Relaxed crystal structures

LiMgNiBi (F-43m), relaxed in HSE06:
{"group": "F-43m", "cell": {"a": 6.439}, "sites": [["Bi", "4a", 0, 0, 0], ["Mg", "4b", 0.5, 0.5, 0.5], ["Ni", "4c", 0.25, 0.25, 0.25], ["Li", "4d", 0.75, 0.75, 0.75]]}

LiPaTcBi (F-43m), relaxed in HSE06:
{"group": "F-43m", "cell": {"a": 6.729}, "sites": [["Bi", "4a", 0, 0, 0], ["Pa", "4b", 0.5, 0.5, 0.5], ["Tc", "4c", 0.25, 0.25, 0.25], ["Li", "4d", 0.75, 0.75, 0.75]]}

LiNbTcBi (F-43m), relaxed in HSE06:
{"group": "F-43m", "cell": {"a": 6.406}, "sites": [["Bi", "4a", 0, 0, 0], ["Nb", "4b", 0.5, 0.5, 0.5], ["Tc", "4c", 0.25, 0.25, 0.25], ["Li", "4d", 0.75, 0.75, 0.75]]}

LiNbTcBi (F-43m), relaxed in r2SCANh:
{"group": "F-43m", "cell": {"a": 6.426}, "sites": [["Bi", "4a", 0, 0, 0], ["Nb", "4b", 0.5, 0.5, 0.5], ["Tc", "4c", 0.25, 0.25, 0.25], ["Li", "4d", 0.75, 0.75, 0.75]]}

BiCuTe2 (P3m1), relaxed in HSE06:
{"group": "P3m1", "cell": {"a": 4.396, "c": 7.1}, "sites": [["Bi", "1a", 0, 0, 0], ["Te", "1b", "1/3", "2/3", 0.237], ["Cu", "1b", "1/3", "2/3", 0.6081], ["Te", "1c", "2/3", "1/3", 0.7098]]}

BiCuTe2 (R3m), relaxed in HSE06:
{"group": "R3m", "cell": {"a": 4.37, "c": 21.985}, "sites": [["Bi", "3a", 0, 0, 0], ["Cu", "3a", 0, 0, 0.8639], ["Te", "3a", 0, 0, 0.7449], ["Te", "3a", 0, 0, 0.2355]]}

BiCuTe2 (P-3m1), relaxed in HSE06:
{"group": "P-3m1", "cell": {"a": 4.438, "c": 13.981}, "sites": [["Te", "1a", 0, 0, 0], ["Cu", "2d", "1/3", "2/3", 0.0432], ["Te", "2d", "1/3", "2/3", 0.2361], ["Bi", "2d", "2/3", "1/3", 0.356], ["Te", "1b", 0, 0, 0.5]]}

SnBi (R3m), relaxed in HSE06:
{"group": "R3m", "cell": {"a": 4.495, "c": 25.866}, "sites": [["Sn", "3a", 0, 0, 0.0531], ["Sn", "3a", 0, 0, 0.9437], ["Bi", "3a", 0, 0, 0.7722], ["Bi", "3a", 0, 0, 0.5578]]}

BiCuTeSe (R3m), relaxed in HSE06:
{"group": "R3m", "cell": {"a": 4.296, "c": 20.894}, "sites": [["Bi", "3a", 0, 0, 0], ["Cu", "3a", 0, 0, 0.8533], ["Se", "3a", 0, 0, 0.7377], ["Te", "3a", 0, 0, 0.2322]]}
